Relaxed crystal structures

LiAg3Ru2O6 (C2/m), relaxed in PBE:
{"group": "C2/m", "cell": {"a": 5.213, "b": 9.129, "c": 6.616, "beta": 104.66}, "sites": [["Li", "2a", 0, 0, 0], ["Ag", "2d", 0, 0.5, 0.5], ["Ag", "4h", 0, 0.1684, 0.5], ["Ru", "4g", 0, 0.3311, 0], ["O", "4i", 0.4165, 0, 0.1653], ["O", "8j", 0.1213, 0.1761, 0.8316]]}

LiFeO2 (Pna21), relaxed in PBE:
{"group": "Pna2_1", "cell": {"a": 5.468, "b": 6.378, "c": 5.129}, "sites": [["Fe", "4a", 0.0808, 0.127, 0], ["Li", "4a", 0.4168, 0.1246, 0.4947], ["O", "4a", 0.4055, 0.1369, 0.89], ["O", "4a", 0.0716, 0.1122, 0.3636]]}

LiOsO3 (R3c), relaxed in PBE:
{"group": "R3c", "cell": {"a": 5.092, "c": 13.381}, "sites": [["Os", "6a", 0, 0, 0], ["Li", "6a", 0, 0, 0.2818], ["O", "18b", 0.0406, 0.3366, 0.0809]]}

KFeO2 (I-42d), relaxed in PBE:
{"group": "I-42d", "cell": {"a": 5.627, "c": 8.137}, "sites": [["Fe", "4a", 0, 0, 0], ["K", "4b", 0, 0, 0.5], ["O", "8d", 0.1204, 0.25, 0.125]]}

LiFe3O5 (P21), relaxed in PBE:
{"group": "P2_1", "cell": {"a": 8.626, "b": 5.272, "c": 5.718, "beta": 110.91}, "sites": [["Fe", "2a", -0.0034, 0.0301, 0.3478], ["Fe", "2a", 0.3904, 0, 0.5186], ["Fe", "2a", 0.5995, -0.0078, 0.132], ["Li", "2a", 0.1637, 0.0439, 0.9413], ["O", "2a", -0.0324, 0.3721, 0.3519], ["O", "2a", 0.2001, 0.3934, 0.8646], ["O", "2a", 0.8128, 0.4703, 0.7191], ["O", "2a", 0.4525, 0.3343, 0.5997], ["O", "2a", 0.5721, 0.3415, 0.156]]}

LiFe3O5 (P21), relaxed in PBE:
{"group": "P2_1", "cell": {"a": 8.608, "b": 5.288, "c": 5.509, "beta": 108.81}, "sites": [["Fe", "2a", 0.7111, 0.007, 0.4249], ["Fe", "2a", 0.8992, 0.0042, 0.0349], ["Fe", "2a", 0.4994, 0, 0.8271], ["Li", "2a", 0.1001, -0.0017, 0.6382], ["O", "2a", 0.6887, 0.3458, 0.365], ["O", "2a", 0.9469, 0.3398, 0.0653], ["O", "2a", 0.1062, 0.3869, 0.6473], ["O", "2a", 0.3069, 0.448, 0.2449], ["O", "2a", 0.4614, 0.3428, 0.8413]]}

LiFe2O2N (Cmc21), relaxed in PBE:
{"group": "Cmc2_1", "cell": {"a": 9.455, "b": 5.544, "c": 5.242}, "sites": [["Li", "4a", 0, 0.3319, 0], ["Fe", "8b", 0.1588, 0.8344, 0.0105], ["N", "4a", 0, 0.2996, 0.4095], ["O", "8b", 0.1804, 0.8372, 0.3822]]}

LiFeO2 (I41/amd), relaxed in PBE:
{"group": "I4_1/amd", "origin": 1, "cell": {"a": 4.018, "c": 9.143}, "sites": [["Fe", "4a", 0, 0, 0], ["Li", "4b", 0, 0, 0.5], ["O", "8e", 0, 0, 0.2255]]}

LiMnO2 (Pmmn), relaxed in PBE:
{"group": "Pmmn", "origin": 2, "cell": {"a": 2.793, "b": 4.711, "c": 5.728}, "sites": [["Mn", "2a", 0.25, 0.25, 0.6327], ["Li", "2a", 0.25, 0.25, 0.1195], ["O", "2b", 0.25, 0.75, 0.1425], ["O", "2b", 0.25, 0.75, 0.6026]]}

LiFe3O5 (Cc), relaxed in PBE:
{"group": "Cc", "cell": {"a": 5.42, "b": 16.23, "c": 5.487, "beta": 107.01}, "sites": [["Fe", "4a", 0.0061, 0.8537, 0.0093], ["Fe", "4a", 0.499, 0.9498, -0.0071], ["Fe", "4a", 0, 0.2478, 0], ["Li", "4a", -0.0032, 0.0501, 0.0032], ["O", "4a", 0.0835, 0.8436, 0.353], ["O", "4a", 0.6242, 0.9698, 0.3327], ["O", "4a", 0.1376, 0.0543, 0.3926], ["O", "4a", 0.6365, 0.1507, 0.4213], ["O", "4a", 0.134, 0.2351, 0.35]]}
